Relaxed point defects in Zn4B2O7 (F4132)

Each is one defect in a periodic cell, named by the atoms that it adds and removes. Nearby atoms may have rearranged, and its site needn't be the most stable one. Unless it was free, the lattice is the bulk crystal's, which may come from another functional.

One O vacancy (B16O55Zn32, charge +2), loosely relaxed in r2SCAN:
103
Lattice="0 10.4592 0 -10.4592 0 0 0 0 10.4592" pbc="T T T"
O -0.009 0.011 0.016
O -2.308 3.934 0.248
O -7.591 9.153 0.195
O -2.938 1.325 0.352
O -8.129 6.527 0.569
Zn -1.124 1.188 1.111
Zn -4.106 4.075 1.121
O -0.301 3.035 1.175
B -1.323 3.974 1.199
Zn -6.264 6.34 1.217
O -5.621 8.2 1.229
B -6.61 9.152 1.197
Zn -9.39 9.368 1.2
B -3.924 1.3 1.316
O -4.907 2.268 1.295
Zn -6.722 1.501 1.435
O -10.117 7.527 1.365
B -9.152 6.551 1.489
Zn -1.51 6.789 1.454
Zn -3.802 8.968 1.507
Zn -9.076 3.821 1.806
O -1.332 4.938 2.178
O -6.617 10.123 2.175
O -3.927 0.325 2.289
O -9.205 5.612 2.482
O -7.842 2.597 2.608
O -2.626 7.869 2.623
O -1.239 0.443 2.941
O -3.918 4.896 2.933
O -6.531 5.545 2.994
O -9.158 10.106 2.971
Zn -8.929 1.416 3.716
Zn -6.664 3.719 3.711
Zn -1.511 9.054 3.728
Zn -3.728 6.729 3.782
B -1.242 1.418 3.914
O -0.262 2.42 3.908
O -4.883 2.923 3.908
B -3.941 3.924 3.911
O -5.56 7.518 3.892
B -9.158 9.129 3.943
Zn -1.268 4.243 4.001
B -6.522 6.531 3.957
O -10.163 8.196 3.972
Zn -6.341 9.342 4.029
Zn -4.044 1.116 4.102
Zn -9.316 6.425 4.292
O -2.229 1.389 4.869
O -2.986 3.956 4.902
O -8.15 9.097 4.873
O -7.468 6.525 4.96
O -0.045 5.176 5.214
O -5.214 10.45 5.196
O -8.181 1.249 5.549
O -7.622 3.867 5.458
O -2.933 6.531 5.615
O -2.285 9.179 5.556
Zn -9.512 3.634 5.742
Zn -6.327 1.154 6.285
Zn -1.126 6.296 6.389
Zn -4.115 9.303 6.352
B -9.149 1.125 6.522
O -10.175 2.041 6.54
O -5.675 3.029 6.518
B -6.734 3.908 6.51
O -0.376 8.111 6.548
B -1.322 9.114 6.542
B -3.924 6.51 6.569
O -4.915 7.464 6.55
Zn -8.989 8.794 6.648
Zn -1.578 1.388 6.725
Zn -3.817 3.712 6.687
Zn -6.724 6.675 6.775
O -9.095 0.136 7.465
O -6.903 4.827 7.537
O -1.314 10.074 7.531
O -3.925 5.526 7.551
O -2.638 2.618 7.815
O -7.801 7.86 7.892
O -6.507 0.436 8.132
O -0.953 5.544 8.24
O -3.92 10.142 8.185
Zn -6.573 9.074 8.824
Zn -1.559 3.802 8.89
Zn -3.728 1.5 9.004
O -10.081 2.87 8.995
B -6.514 1.41 9.099
O -5.532 2.364 9.138
O -4.858 8.17 9.122
B -1.112 6.569 9.162
O -0.223 7.621 9.205
B -3.904 9.163 9.155
Zn -9.215 0.792 9.259
Zn -6.28 4.177 9.271
Zn -4.028 6.38 9.367
Zn -8.787 7.36 9.448
Zn -1.19 9.364 9.36
B -9.151 3.478 9.595
O -7.533 1.428 10.042
O -2.17 6.558 10.043
O -8.215 4.056 10.215
O -2.965 9.163 10.158
O -5.203 5.25 10.456

One Zn vacancy (B16O56Zn31, charge -2), relaxed in r2SCAN:
103
Lattice="0 10.4592 0 -10.4592 0 0 0 0 10.4592" pbc="T T T"
O -10.415 0.043 0.042
O -2.858 1.283 0.299
O -8.244 6.589 0.293
O -7.465 9.182 0.321
O -2.379 3.948 0.352
Zn -6.378 6.438 1.014
O -4.877 2.19 1.128
Zn -1.068 1.164 1.191
B -3.872 1.262 1.237
Zn -4.239 4.082 1.222
Zn -9.266 9.389 1.163
O -0.403 3.008 1.32
B -1.402 3.945 1.327
B -9.22 6.585 1.263
O -10.159 7.599 1.283
O -5.505 8.227 1.266
B -6.487 9.186 1.301
Zn -6.683 1.54 1.518
Zn -8.938 3.774 1.542
Zn -1.474 6.722 1.526
Zn -3.685 8.938 1.481
O -3.868 0.293 2.213
O -9.327 5.581 2.192
O -1.433 4.905 2.318
O -6.516 10.127 2.295
O -7.999 2.457 2.455
O -6.758 5.83 2.745
O -2.602 7.838 2.659
O -1.274 0.322 2.992
O -4.051 4.917 2.994
O -9.136 10.056 3.006
O -4.622 2.744 3.695
Zn -8.913 1.52 3.773
B -6.571 6.545 3.849
Zn -3.766 6.69 3.762
Zn -1.437 8.939 3.772
O -0.329 2.296 3.941
B -3.911 3.849 3.885
O -10.105 8.08 3.948
B -9.13 9.057 3.945
B -1.269 1.302 3.97
O -5.55 7.498 3.981
Zn -4.016 1.013 4.081
Zn -1.15 4.096 4.117
Zn -9.235 6.22 4.083
Zn -6.339 9.306 4.096
O -2.959 3.983 4.907
O -7.464 6.408 4.916
O -8.139 9.026 4.904
O -2.228 1.267 4.953
O -0.018 5.221 5.239
O -5.218 10.44 5.22
O -8.267 1.132 5.581
O -2.93 6.581 5.583
O -2.273 9.153 5.589
O -7.713 3.699 5.832
Zn -6.376 1.222 6.219
Zn -1.114 6.378 6.344
O -5.541 2.994 6.405
Zn -9.443 4.082 6.441
Zn -4.114 9.344 6.379
B -6.609 3.887 6.544
O -0.312 8.203 6.546
B -9.195 1.239 6.585
O -10.164 2.215 6.59
B -3.897 6.562 6.561
O -4.875 7.528 6.58
B -1.303 9.159 6.564
Zn -3.768 3.763 6.689
Zn -6.696 6.691 6.69
Zn -8.933 8.985 6.722
Zn -1.519 1.482 6.773
O -6.475 4.908 7.497
O -3.878 5.583 7.527
O -9.176 0.3 7.599
O -1.325 10.118 7.55
O -7.8 7.856 7.836
O -2.621 2.659 7.855
O -6.51 0.351 8.077
O -9.192 4.953 8.229
O -1.305 5.59 8.186
O -3.912 10.146 8.203
Zn -8.977 6.773 8.939
Zn -6.685 9.019 8.938
Zn -3.736 1.526 8.983
O -5.554 2.318 9.021
Zn -1.52 3.773 9.02
B -6.513 1.326 9.053
O -0.341 7.551 9.134
O -10.137 2.993 9.184
B -9.157 3.97 9.188
B -1.299 6.565 9.156
O -4.868 8.185 9.153
B -3.893 9.155 9.159
Zn -6.362 4.116 9.304
Zn -4.079 6.343 9.343
Zn -9.295 1.193 9.389
Zn -1.078 9.381 9.38
O -7.45 1.319 10.053
O -8.162 3.941 10.128
O -2.255 6.546 10.147
O -2.907 9.133 10.117
O -5.238 5.237 10.438

One Zn vacancy (B16O56Zn31, charge -1, atomic moments summing to 0.9 μB), loosely relaxed in r2SCAN:
103
Lattice="0 10.4592 0 -10.4592 0 0 0 0 10.4592" pbc="T T T"
O -10.422 0.036 0.039
O -2.88 1.299 0.302
O -8.247 6.583 0.297
O -7.473 9.173 0.321
O -2.369 3.953 0.353
Zn -6.385 6.462 0.981
Zn -1.078 1.16 1.176
B -3.881 1.276 1.25
O -4.879 2.222 1.185
Zn -4.208 4.101 1.183
Zn -9.278 9.381 1.161
O -0.397 3.005 1.32
B -1.392 3.947 1.327
B -9.213 6.579 1.276
O -10.158 7.583 1.298
O -5.514 8.226 1.28
B -6.498 9.186 1.301
Zn -6.695 1.542 1.516
Zn -8.942 3.767 1.543
Zn -1.48 6.724 1.513
Zn -3.69 8.942 1.469
O -3.876 0.295 2.214
O -9.286 5.58 2.218
O -1.426 4.907 2.321
O -6.521 10.132 2.291
O -7.969 2.49 2.489
O -6.721 5.854 2.731
O -2.614 7.829 2.659
O -1.285 0.322 2.982
O -4.063 4.911 2.984
O -9.138 10.061 3.006
O -4.6 2.734 3.727
Zn -8.916 1.516 3.764
Zn -3.766 6.686 3.777
Zn -1.438 8.941 3.77
O -0.326 2.293 3.934
B -3.91 3.867 3.881
B -6.57 6.55 3.856
B -9.131 9.066 3.948
B -1.271 1.302 3.957
O -5.555 7.5 3.98
O -10.104 8.087 3.953
Zn -3.991 0.976 4.074
Zn -1.135 4.085 4.11
Zn -9.266 6.243 4.095
Zn -6.349 9.327 4.085
O -2.231 1.282 4.942
O -2.969 3.981 4.904
O -7.467 6.399 4.905
O -8.137 9.036 4.908
O -0.027 5.217 5.247
O -5.205 10.428 5.215
O -8.239 1.183 5.58
O -2.932 6.565 5.582
O -2.271 9.149 5.582
O -7.716 3.72 5.841
Zn -6.36 1.178 6.246
O -5.542 2.975 6.392
Zn -1.121 6.382 6.358
Zn -4.098 9.337 6.382
B -6.588 3.875 6.541
Zn -9.477 4.073 6.459
O -0.315 8.195 6.548
B -9.184 1.249 6.579
O -10.163 2.215 6.584
B -3.904 6.556 6.555
O -4.877 7.528 6.566
B -1.301 9.156 6.56
Zn -3.774 3.773 6.7
Zn -6.685 6.697 6.681
Zn -8.946 8.978 6.727
Zn -1.517 1.471 6.767
O -6.477 4.897 7.485
O -3.897 5.582 7.527
O -1.318 10.116 7.545
O -9.161 0.303 7.582
O -2.627 2.658 7.847
O -7.798 7.844 7.833
O -6.504 0.354 8.09
O -9.179 4.941 8.223
O -1.31 5.585 8.187
O -3.908 10.144 8.194
Zn -8.987 6.765 8.943
Zn -6.686 9.019 8.941
Zn -3.734 1.511 8.978
O -5.549 2.321 9.035
Zn -1.519 3.773 9.019
B -6.51 1.327 9.067
O -0.342 7.545 9.14
O -4.873 8.188 9.149
O -10.139 2.983 9.174
B -9.159 3.958 9.186
B -1.302 6.561 9.158
B -3.896 9.159 9.156
Zn -6.375 4.109 9.326
Zn -4.075 6.359 9.337
Zn -9.298 1.177 9.381
Zn -1.083 9.372 9.372
O -7.452 1.32 10.061
O -8.169 3.935 10.132
O -2.263 6.549 10.145
O -2.911 9.141 10.115
O -5.241 5.251 10.429

One B vacancy (B15O56Zn32, charge -3), relaxed in r2SCAN:
103
Lattice="0 10.4592 0 -10.4592 0 0 0 0 10.4592" pbc="T T T"
O -10.427 0.049 0.038
O -5.259 5.265 0.12
O -8.187 6.538 0.347
O -7.493 9.132 0.315
O -2.949 1.303 0.352
O -2.337 3.898 0.381
Zn -4.16 4.068 1.135
Zn -6.395 6.41 1.1
Zn -9.249 9.368 1.119
Zn -1.126 1.121 1.199
B -3.936 1.31 1.307
O -4.928 2.26 1.313
O -0.353 2.953 1.31
B -1.319 3.923 1.306
B -9.153 6.547 1.314
O -10.102 7.541 1.305
O -5.554 8.176 1.302
B -6.544 9.163 1.301
Zn -8.981 3.731 1.436
Zn -6.757 1.409 1.495
Zn -1.449 6.766 1.477
Zn -3.786 9.017 1.511
O -1.288 4.944 2.229
O -3.924 0.346 2.276
O -9.153 5.56 2.27
O -6.515 10.111 2.288
O -2.643 7.876 2.486
O -7.891 2.581 2.587
O -3.891 4.772 2.944
O -6.497 5.495 2.9
O -1.326 0.357 2.971
O -9.156 10.138 2.964
Zn -3.663 6.614 3.648
Zn -9.081 1.523 3.73
Zn -6.761 3.691 3.683
B -1.313 1.34 3.92
B -6.471 6.459 3.87
O -10.067 8.14 3.899
B -9.147 9.164 3.925
O -0.383 2.352 3.953
O -4.96 2.911 3.962
B -3.992 3.878 3.976
O -5.428 7.352 3.955
Zn -1.547 8.417 4.016
Zn -4.058 1.114 4.062
Zn -9.315 6.316 4.079
Zn -1.35 4.579 4.164
Zn -6.281 9.063 4.617
O -2.076 6.516 4.705
O -7.498 6.571 4.77
O -2.293 1.312 4.915
O -8.219 9.18 4.943
O -3.091 3.964 5.012
O -5.192 0.128 5.2
O -10.312 5.199 5.268
O -8.204 1.316 5.544
O -7.533 3.958 5.495
O -2.396 9.099 5.714
Zn -6.39 1.139 6.301
Zn -1.037 6.424 6.3
Zn -9.332 4.061 6.403
Zn -4.156 9.415 6.435
B -9.153 1.309 6.536
O -10.119 2.276 6.536
B -6.564 3.976 6.459
O -0.33 8.284 6.502
O -5.744 8.359 6.528
O -5.668 2.946 6.572
Zn -6.812 6.778 6.626
B -1.358 9.181 6.615
Zn -1.442 1.49 6.679
Zn -3.804 3.637 6.778
Zn -8.986 9.007 6.764
O -6.48 5.017 7.357
O -9.164 0.36 7.528
O -1.343 10.149 7.582
O -2.587 2.46 7.814
O -7.972 7.811 7.867
O -6.57 0.382 8.126
O -1.342 5.709 8.063
O -9.152 4.907 8.167
O -3.96 10.112 8.292
O -3.892 4.698 8.362
Zn -6.443 8.903 8.434
Zn -1.952 3.965 8.906
Zn -3.708 1.461 9.003
Zn -5.776 4.165 9.046
Zn -8.943 6.677 9.018
B -6.557 1.308 9.146
O -10.218 3.003 9.117
B -1.255 6.611 9.098
O -0.288 7.578 9.115
O -4.738 8.043 9.106
O -5.529 2.225 9.177
B -9.201 3.93 9.165
B -3.844 9.086 9.193
Zn -9.384 1.24 9.339
Zn -3.995 6.284 9.417
Zn -1.071 9.379 9.394
O -7.533 1.318 10.106
O -8.235 3.941 10.125
O -2.153 6.505 10.127
O -2.882 9.112 10.164

One interstitial O atom (B16O57Zn32, charge -2), loosely relaxed in r2SCAN:
105
Lattice="0 10.4592 0 -10.4592 0 0 0 0 10.4592" pbc="T T T"
O -2.855 1.232 0.266
O -2.373 3.992 0.264
O -8.211 6.543 0.355
O -7.48 9.146 0.355
Zn -1.091 1.05 1.141
Zn -4.139 4.185 1.139
Zn -6.365 6.448 1.122
Zn -9.324 9.243 1.124
O -4.82 2.365 1.194
O -0.401 2.868 1.201
B -9.204 6.49 1.317
O -10.19 7.448 1.319
O -5.5 8.243 1.32
B -6.487 9.2 1.318
Zn -9.136 3.662 1.448
Zn -6.539 1.568 1.451
B -3.566 1.644 1.472
B -1.66 3.581 1.468
Zn -1.56 6.516 1.504
Zn -3.669 9.174 1.505
O -2.616 2.614 2.233
O -3.838 0.464 2.315
O -1.398 4.763 2.311
O -9.197 5.501 2.272
O -6.497 10.187 2.275
O -7.841 2.613 2.548
O -2.614 7.844 2.57
O -6.621 5.642 2.925
O -9.073 10.05 2.927
O -1.192 0.243 2.993
O -4.042 4.988 2.993
Zn -8.939 1.449 3.681
Zn -6.752 3.784 3.682
Zn -3.78 6.779 3.722
Zn -1.45 8.911 3.722
B -1.264 1.285 3.896
O -0.267 2.243 3.911
O -4.967 2.986 3.908
B -3.972 3.945 3.895
B -6.585 6.583 3.925
O -5.614 7.559 3.932
O -10.077 8.13 3.932
B -9.108 9.108 3.926
Zn -4.036 1.209 4.081
Zn -1.197 4.019 4.079
Zn -9.355 6.284 4.086
Zn -6.337 9.405 4.088
O -2.219 1.3 4.901
O -3.016 3.929 4.898
O -7.541 6.544 4.917
O -8.152 9.148 4.918
O -5.195 0.045 5.221
O -0.039 5.184 5.218
O -8.162 1.299 5.54
O -7.533 3.934 5.539
O -2.956 6.56 5.553
O -2.274 9.127 5.554
Zn -6.342 1.148 6.341
Zn -9.353 4.083 6.342
Zn -1.139 6.323 6.349
Zn -4.088 9.365 6.349
B -9.14 1.294 6.511
O -10.114 2.261 6.517
O -5.579 2.97 6.512
B -6.553 3.938 6.509
B -3.929 6.554 6.523
O -4.902 7.533 6.522
O -0.329 8.156 6.521
B -1.301 9.136 6.525
Zn -1.492 1.492 6.723
Zn -3.743 3.737 6.721
Zn -6.719 6.738 6.722
Zn -8.973 8.955 6.724
O -9.138 0.322 7.49
O -6.553 4.91 7.488
O -3.939 5.582 7.497
O -1.292 10.108 7.498
O -2.619 2.614 7.845
O -7.845 7.846 7.876
O -6.538 0.336 8.153
O -9.151 4.894 8.155
O -1.313 5.548 8.166
O -3.918 10.139 8.166
Zn -8.975 6.688 8.986
Zn -6.717 9.004 8.987
B -6.535 1.324 9.12
Zn -3.735 1.512 9.065
O -5.585 2.314 9.068
O -10.1 2.916 9.074
Zn -1.493 3.711 9.06
B -9.15 3.907 9.121
B -1.307 6.529 9.133
O -0.321 7.496 9.13
O -4.911 8.195 9.129
B -3.922 9.16 9.134
Zn -9.317 1.115 9.337
Zn -6.364 4.117 9.336
Zn -4.092 6.374 9.328
Zn -1.137 9.32 9.332
O -7.485 1.309 10.112
O -8.196 3.92 10.109
O -2.287 6.569 10.092
O -2.942 9.114 10.092
O -5.287 5.31 10.435
O -10.399 10.387 10.438

One interstitial O atom (B16O57Zn32, charge -1, atomic moments summing to 0.9 μB), loosely relaxed in r2SCAN:
105
Lattice="0 10.4592 0 -10.4592 0 0 0 0 10.4592" pbc="T T T"
O -2.836 1.338 0.227
O -2.394 3.892 0.226
O -8.218 6.542 0.363
O -7.471 9.147 0.363
Zn -6.377 6.44 1.129
Zn -9.312 9.25 1.128
Zn -1.042 1.026 1.194
O -4.833 2.374 1.181
O -0.398 2.856 1.181
Zn -4.19 4.204 1.194
B -9.21 6.49 1.322
O -10.187 7.46 1.326
O -5.501 8.229 1.326
B -6.478 9.199 1.322
Zn -6.569 1.569 1.448
Zn -9.121 3.662 1.449
B -3.584 1.684 1.458
B -1.647 3.546 1.457
Zn -1.531 6.573 1.528
Zn -3.699 9.118 1.529
O -3.805 0.471 2.249
O -2.616 2.614 2.212
O -1.427 4.76 2.248
O -9.23 5.496 2.272
O -6.459 10.194 2.272
O -7.846 2.615 2.544
O -2.614 7.844 2.593
O -6.627 5.635 2.931
O -9.064 10.054 2.931
O -1.197 0.235 3.004
O -4.035 4.994 3.004
Zn -8.924 1.456 3.69
Zn -6.767 3.774 3.691
Zn -3.779 6.785 3.747
Zn -1.45 8.903 3.749
B -1.253 1.28 3.907
O -0.268 2.247 3.895
O -4.964 2.982 3.895
B -3.979 3.949 3.907
B -6.587 6.579 3.931
O -5.615 7.554 3.937
O -10.074 8.134 3.937
B -9.103 9.11 3.931
Zn -4.029 1.206 4.066
Zn -1.202 4.024 4.065
Zn -9.349 6.286 4.095
Zn -6.341 9.403 4.095
O -2.219 1.303 4.896
O -3.013 3.926 4.896
O -7.542 6.539 4.923
O -8.148 9.15 4.923
O -5.175 0.047 5.202
O -0.056 5.182 5.201
O -8.156 1.3 5.537
O -7.535 3.931 5.537
O -2.959 6.558 5.566
O -2.271 9.131 5.566
Zn -6.339 1.138 6.324
Zn -9.353 4.092 6.325
Zn -1.139 6.324 6.35
Zn -4.091 9.366 6.35
B -9.133 1.295 6.509
O -10.109 2.263 6.507
O -5.583 2.967 6.506
B -6.557 3.936 6.508
B -3.933 6.558 6.536
O -4.903 7.539 6.539
O -0.327 8.15 6.538
B -1.297 9.132 6.536
Zn -1.471 1.48 6.712
Zn -3.763 3.751 6.711
Zn -6.725 6.739 6.729
Zn -8.964 8.951 6.731
O -9.134 0.324 7.489
O -6.555 4.906 7.489
O -3.943 5.581 7.506
O -1.288 10.108 7.507
O -2.616 2.616 7.814
O -7.844 7.845 7.886
O -6.527 0.332 8.149
O -9.162 4.898 8.149
O -1.323 5.538 8.175
O -3.906 10.152 8.176
Zn -3.775 1.533 8.979
Zn -1.455 3.697 8.979
Zn -8.984 6.693 8.991
Zn -6.704 8.996 8.991
B -6.54 1.32 9.113
O -5.594 2.318 9.071
O -10.096 2.912 9.071
B -9.149 3.909 9.114
B -1.323 6.507 9.152
O -0.351 7.482 9.152
O -4.877 8.209 9.153
B -3.906 9.184 9.153
Zn -9.316 1.104 9.333
Zn -6.373 4.126 9.333
Zn -4.118 6.369 9.322
Zn -1.111 9.321 9.323
O -7.489 1.304 10.106
O -8.2 3.924 10.106
O -2.301 6.507 10.127
O -2.928 9.185 10.129
O -5.286 5.303 10.447
O -10.403 10.387 10.447

One interstitial Zn atom (B16O56Zn33, charge +2), loosely relaxed in r2SCAN:
105
Lattice="0 10.4592 0 -10.4592 0 0 0 0 10.4592" pbc="T T T"
O -5.127 5.251 0.083
O -1.938 3.84 0.218
O -8.194 6.568 0.293
O -7.515 9.153 0.33
O -3.057 1.462 0.386
Zn -3.406 4.822 0.885
Zn -6.365 6.53 0.957
Zn -1.193 1.139 1.097
Zn -9.345 9.375 1.083
O -5.509 8.255 1.236
B -4.061 1.423 1.322
O -5.132 2.318 1.306
B -1.079 3.856 1.29
B -9.136 6.57 1.294
O -10.093 7.561 1.303
B -6.542 9.156 1.305
O -0.133 2.882 1.403
Zn -6.885 1.319 1.483
Zn -1.386 6.791 1.515
Zn -3.715 9.073 1.483
Zn -8.835 3.803 1.583
Zn -5.716 3.916 2.19
O -1.298 4.857 2.236
O -4.04 0.424 2.271
O -9.167 5.602 2.269
O -6.609 10.057 2.339
O -2.612 7.864 2.576
O -7.75 2.603 2.737
O -6.548 5.557 2.708
O -1.399 0.33 2.926
O -3.929 4.848 2.883
O -9.226 10.089 2.935
Zn -9.162 1.438 3.605
Zn -3.742 6.76 3.711
B -6.524 6.441 3.786
O -5.571 7.437 3.813
Zn -1.487 8.958 3.764
B -1.401 1.292 3.911
O -0.423 2.264 3.934
O -4.964 2.979 3.931
B -3.918 3.916 3.933
O -10.148 8.131 3.934
B -9.179 9.106 3.907
Zn -4.129 1.066 4.106
Zn -1.124 4.11 4.106
Zn -9.326 6.318 4.121
Zn -6.358 9.246 4.135
Zn -6.955 2.951 4.492
O -7.459 6.392 4.79
O -2.359 1.295 4.896
O -2.966 3.916 4.884
O -8.185 9.105 4.861
O -5.261 10.437 5.242
O -0.033 5.231 5.255
O -8.095 1.397 5.447
O -2.944 6.544 5.485
O -2.258 9.147 5.585
O -7.623 4.006 5.912
B -9.094 1.36 6.444
Zn -1.156 6.386 6.365
B -3.929 6.545 6.445
Zn -4.079 9.327 6.36
Zn -6.299 1.049 6.481
O -10.105 2.286 6.477
Zn -9.476 4.168 6.53
O -4.915 7.506 6.453
O -5.606 2.986 6.56
O -0.322 8.161 6.581
B -1.279 9.15 6.557
Zn -1.47 1.451 6.675
Zn -3.733 3.731 6.736
Zn -6.747 6.692 6.657
Zn -8.97 8.968 6.675
B -6.552 3.99 6.773
O -9.055 0.363 7.388
O -3.905 5.578 7.426
O -1.251 10.139 7.514
O -6.436 4.962 7.718
O -2.576 2.602 7.816
O -7.864 7.823 7.809
O -3.895 10.168 8.149
O -6.531 0.283 8.224
O -1.362 5.555 8.186
O -9.147 4.934 8.312
Zn -1.304 3.68 8.827
Zn -3.723 1.518 8.98
Zn -9.062 6.783 8.959
Zn -6.743 8.93 8.963
O -5.569 2.243 9.144
O -9.984 2.91 9.15
O -4.895 8.213 9.078
B -3.926 9.198 9.123
Zn -9.332 1.066 9.246
B -6.544 1.276 9.177
B -9.055 3.923 9.243
Zn -4.238 6.398 9.154
B -1.402 6.484 9.197
O -0.458 7.483 9.229
Zn -1.157 9.334 9.327
Zn -6.259 4.037 9.471
O -7.547 1.285 10.118
O -2.972 9.205 10.118
O -8.081 3.921 10.221
O -2.399 6.443 10.19
O -0.036 0.03 10.432

One interstitial B atom (B17O56Zn32, charge +3), relaxed in r2SCAN:
105
Lattice="0 10.4592 0 -10.4592 0 0 0 0 10.4592" pbc="T T T"
O -3.348 1.69 0.016
O -1.87 3.549 0.002
O -5.183 5.4 0.112
O -0.047 10.29 0.114
O -8.237 6.578 0.342
O -7.452 9.109 0.342
Zn -6.423 6.59 1.043
Zn -9.266 9.101 1.045
B -4.106 1.607 1.208
B -1.122 3.628 1.203
B -9.223 6.484 1.307
O -10.241 7.402 1.284
O -5.448 8.288 1.284
B -6.466 9.205 1.308
O -5.095 2.526 1.429
O -0.138 2.705 1.428
Zn -1.589 6.557 1.427
Zn -3.642 9.135 1.427
Zn -6.842 1.492 1.599
Zn -8.847 3.736 1.597
Zn -0.496 0.808 1.7
Zn -4.741 4.425 1.702
O -3.893 0.582 2.079
O -1.34 4.651 2.075
O -9.16 5.537 2.302
O -6.532 10.15 2.304
O -2.615 7.847 2.507
O -7.846 2.614 2.836
O -6.42 5.466 2.879
O -9.271 10.22 2.882
O -1.502 0.236 3.209
O -3.729 4.997 3.206
Zn -3.742 6.886 3.773
O -5.615 7.509 3.833
O -10.074 8.177 3.834
Zn -1.487 8.805 3.773
Zn -9.074 1.534 3.872
Zn -6.622 3.695 3.874
B -6.494 6.456 3.863
B -9.195 9.23 3.866
Zn -4.205 1.158 4.026
Zn -1.028 4.076 4.023
O -0.477 2.18 4.074
O -4.756 3.054 4.074
B -3.748 3.991 4.149
Zn -9.292 6.389 4.09
Zn -6.398 9.297 4.09
B -1.484 1.242 4.152
O -7.454 6.391 4.858
O -8.235 9.294 4.861
O -2.487 1.289 5.094
O -2.745 3.943 5.091
O -5.373 0.086 5.2
O -10.319 5.143 5.199
O -2.918 6.579 5.549
O -2.312 9.111 5.549
O -8.483 1.489 5.745
O -7.21 3.74 5.746
Zn -1.073 6.325 6.217
Zn -4.157 9.364 6.216
Zn -6.66 1.043 6.296
Zn -9.035 4.185 6.297
O -4.908 7.549 6.437
O -0.322 8.139 6.437
B -3.882 6.639 6.527
B -1.348 9.05 6.528
B -9.451 1.372 6.726
B -6.241 3.857 6.725
Zn -6.678 6.697 6.705
Zn -9.011 8.99 6.708
O -0.017 2.33 6.762
O -5.215 2.9 6.76
Zn -1.739 1.228 6.884
Zn -3.493 4 6.881
O -9.368 0.322 7.595
O -6.323 4.906 7.594
O -3.833 5.751 7.578
O -1.398 9.936 7.58
O -7.844 7.844 7.791
O -1.22 5.475 8.005
O -4.011 10.216 8.005
O -6.701 0.437 8.22
Zn -4.497 1.575 8.178
Zn -0.732 3.655 8.185
O -8.989 4.792 8.22
O -2.617 2.614 8.386
Zn -8.943 6.694 8.934
Zn -6.745 8.994 8.934
B -1.27 6.401 9.049
O -0.323 7.401 9.067
O -4.905 8.29 9.068
B -3.96 9.291 9.05
B -6.769 1.359 9.274
O -5.847 2.366 9.278
O -9.838 2.861 9.277
B -8.917 3.87 9.274
Zn -4.089 6.504 9.394
Zn -1.14 9.186 9.396
Zn -9.426 0.973 9.469
Zn -6.26 4.254 9.466
B -2.614 2.618 9.819
O -2.238 6.376 10.025
O -2.992 9.322 10.026
O -7.661 1.227 10.29
O -8.025 4.002 10.289

O in place of one Zn atom (B16O57Zn31, charge +2, atomic moments summing to 1.8 μB), loosely relaxed in r2SCAN:
104
Lattice="0 10.4592 0 -10.4592 0 0 0 0 10.4592" pbc="T T T"
O -2.955 1.365 0.296
O -2.264 3.973 0.347
O -8.147 6.628 0.325
O -7.489 9.234 0.318
Zn -6.265 6.739 0.64
Zn -1.123 1.176 1.11
Zn -4.08 4.168 1.078
Zn -9.328 9.401 1.128
B -3.906 1.341 1.286
O -4.866 2.348 1.347
O -0.309 2.998 1.282
B -1.279 3.969 1.305
B -9.079 6.63 1.345
O -10.094 7.55 1.311
O -5.519 8.349 1.313
B -6.529 9.296 1.304
Zn -3.651 9.011 1.413
Zn -6.683 1.599 1.492
Zn -8.99 3.858 1.546
Zn -1.455 6.763 1.487
O -3.919 0.322 2.201
O -1.235 4.942 2.289
O -6.569 10.231 2.3
O -8.981 5.689 2.353
O -7.936 2.61 2.548
O -2.636 7.858 2.597
O -1.314 0.335 2.917
O -3.944 4.902 2.922
O -9.158 10.108 2.989
O -6.539 5.114 3.111
Zn -8.948 1.478 3.733
O -6.763 3.951 3.681
Zn -3.79 6.739 3.66
O -5.777 7.269 3.736
Zn -1.513 8.976 3.739
O -4.431 2.723 3.765
B -3.77 3.914 3.832
B -1.271 1.301 3.899
O -0.306 2.279 3.868
O -10.168 8.157 3.926
B -9.17 9.105 3.928
Zn -6.393 9.258 4.043
Zn -3.954 0.859 4.08
Zn -1.032 4.082 4.081
B -6.644 6.302 4.058
Zn -9.413 6.352 4.179
O -2.219 1.281 4.897
O -2.895 3.983 4.894
O -8.172 9.016 4.886
O -7.551 6.206 5.028
O -5.261 10.381 5.162
O -0.04 5.21 5.301
O -3.006 6.532 5.466
O -8.214 1.302 5.55
O -2.339 9.132 5.554
Zn -6.339 1.118 6.275
Zn -1.208 6.387 6.343
O -5.495 2.965 6.376
B -3.978 6.55 6.438
O -4.977 7.498 6.397
Zn -4.154 9.319 6.363
B -9.209 1.292 6.541
O -10.225 2.209 6.516
O -7.81 3.435 6.476
O -0.374 8.179 6.515
B -1.358 9.144 6.528
Zn -9.63 4.095 6.614
Zn -1.555 1.452 6.741
Zn -3.715 3.775 6.713
Zn -9.015 8.953 6.719
B -6.514 3.766 6.764
Zn -6.739 6.694 6.813
O -3.936 5.611 7.443
O -9.17 0.315 7.503
O -1.371 10.107 7.506
O -6.424 4.88 7.571
O -2.616 2.657 7.846
O -7.839 7.885 7.852
O -6.56 0.437 8.13
O -1.344 5.597 8.169
O -4.003 10.146 8.151
O -9.171 5.025 8.296
Zn -3.744 1.505 8.933
Zn -6.737 9.094 8.914
Zn -1.482 3.76 8.988
Zn -9.011 6.843 9.005
B -6.533 1.389 9.123
O -5.546 2.359 9.126
O -10.088 3.002 9.111
B -1.315 6.572 9.149
O -0.361 7.562 9.148
O -4.933 8.167 9.108
B -3.961 9.158 9.11
B -9.145 4.005 9.216
Zn -9.312 1.173 9.33
Zn -4.021 6.361 9.253
Zn -1.126 9.387 9.325
Zn -6.384 4.117 9.465
O -7.481 1.38 10.119
O -2.274 6.561 10.14
O -2.963 9.167 10.052
O -8.188 3.989 10.202
O -10.452 0.049 10.449
O -5.2 5.314 10.433
